Relaxed surfaces of Cu2MgSnS4 (I-42m)

Miller indices refer to the conventional cell with roughly a = 5.6 Å, c = 10.9 Å. A slab's termination, or an adsorbate's site, needn't be the most stable one. Unless it was free, the lattice is the bulk crystal's, which may come from another functional.

A (001) slab with H added as an adsorbate (4 Cu, 1 H, 2 Mg, 8 S and 2 Sn atoms, net moment 1 μB), relaxed in r2SCAN+rVV10 with the first 11 atoms held:
17
Lattice="5.5027 0 0 0 5.5027 0 0 0 25.0817" pbc="T T F"
Cu 0 2.751 6.952
S 1.479 1.241 7.09
S 4.024 4.262 7.09
Sn 0 0 8.58
Mg 2.751 2.751 8.58
S 4.143 1.366 10.066
S 1.36 4.137 10.066
Cu 2.751 0 11.288
Cu 0 2.751 11.294
S 1.391 1.386 12.515
S 4.111 4.117 12.515
Sn 3.004 2.468 14.031
Mg 0.228 5.325 14.014
S 1.734 4.04 15.431
Cu 3.208 0.121 15.523
S 5.053 1.05 16.145
H 5.487 0.124 17.03

A (001) slab with H added as an adsorbate (4 Cu, 1 H, 2 Mg, 8 S and 2 Sn atoms, net moment 0.9 μB), relaxed in r2SCAN+rVV10 with the first 11 atoms held:
17
Lattice="5.5027 0 0 0 5.5027 0 0 0 25.0817" pbc="T T F"
Cu 0 2.751 6.952
S 1.479 1.241 7.09
S 4.024 4.262 7.09
Sn 0 0 8.58
Mg 2.751 2.751 8.58
S 4.143 1.366 10.066
S 1.36 4.137 10.066
Cu 2.751 0 11.288
Cu 0 2.751 11.294
S 1.391 1.386 12.515
S 4.111 4.117 12.515
Sn 2.744 2.772 13.992
Mg 5.466 0.002 14.056
S 4.254 1.622 15.486
S 1.326 4.043 15.494
Cu 3.057 5.338 15.688
H 4.275 4.391 15.751

A (001) slab with H added as an adsorbate (4 Cu, 1 H, 2 Mg, 8 S and 2 Sn atoms, net moment 1 μB), relaxed in r2SCAN+rVV10 with the first 11 atoms held:
17
Lattice="5.5027 0 0 0 5.5027 0 0 0 25.0817" pbc="T T F"
Cu 0 2.751 6.952
S 1.479 1.241 7.09
S 4.024 4.262 7.09
Sn 0 0 8.58
Mg 2.751 2.751 8.58
S 4.143 1.366 10.066
S 1.36 4.137 10.066
Cu 2.751 0 11.288
Cu 0 2.751 11.294
S 1.391 1.386 12.515
S 4.111 4.117 12.515
Sn 2.752 2.751 13.992
Mg 0.002 5.502 13.994
S 4.217 1.499 15.462
S 1.288 4.003 15.463
Cu 2.745 0.006 16.066
H 2.734 0.048 17.591

A (001) slab (4 Cu, 2 Mg, 8 S and 2 Sn atoms), relaxed in r2SCAN+rVV10 with the first 11 atoms held:
16
Lattice="5.5027 0 0 0 5.5027 0 0 0 25.0817" pbc="T T F"
Cu 0 2.751 6.952
S 1.479 1.241 7.09
S 4.024 4.262 7.09
Sn 0 0 8.58
Mg 2.751 2.751 8.58
S 4.143 1.366 10.066
S 1.36 4.137 10.066
Cu 2.751 0 11.288
Cu 0 2.751 11.294
S 1.391 1.386 12.515
S 4.111 4.117 12.515
Mg 0 0 14
Sn 2.749 2.754 14
S 4.228 1.511 15.489
S 1.271 3.991 15.491
Cu 2.75 5.502 15.624

A (001) slab (4 Cu, 2 Mg, 8 S and 2 Sn atoms), relaxed in HSE06+D4 with the first 11 atoms held:
16
Lattice="5.5027 0 0 0 5.5027 0 0 0 25.0817" pbc="T T F"
Cu 0 2.751 6.952
S 1.479 1.241 7.09
S 4.024 4.262 7.09
Sn 0 0 8.58
Mg 2.751 2.751 8.58
S 4.143 1.366 10.066
S 1.36 4.137 10.066
Cu 2.751 0 11.288
Cu 0 2.751 11.294
S 1.391 1.386 12.515
S 4.111 4.117 12.515
Mg 0 0 13.971
Sn 2.751 2.751 13.954
S 4.228 1.529 15.427
S 1.275 3.974 15.427
Cu 2.751 0 15.613
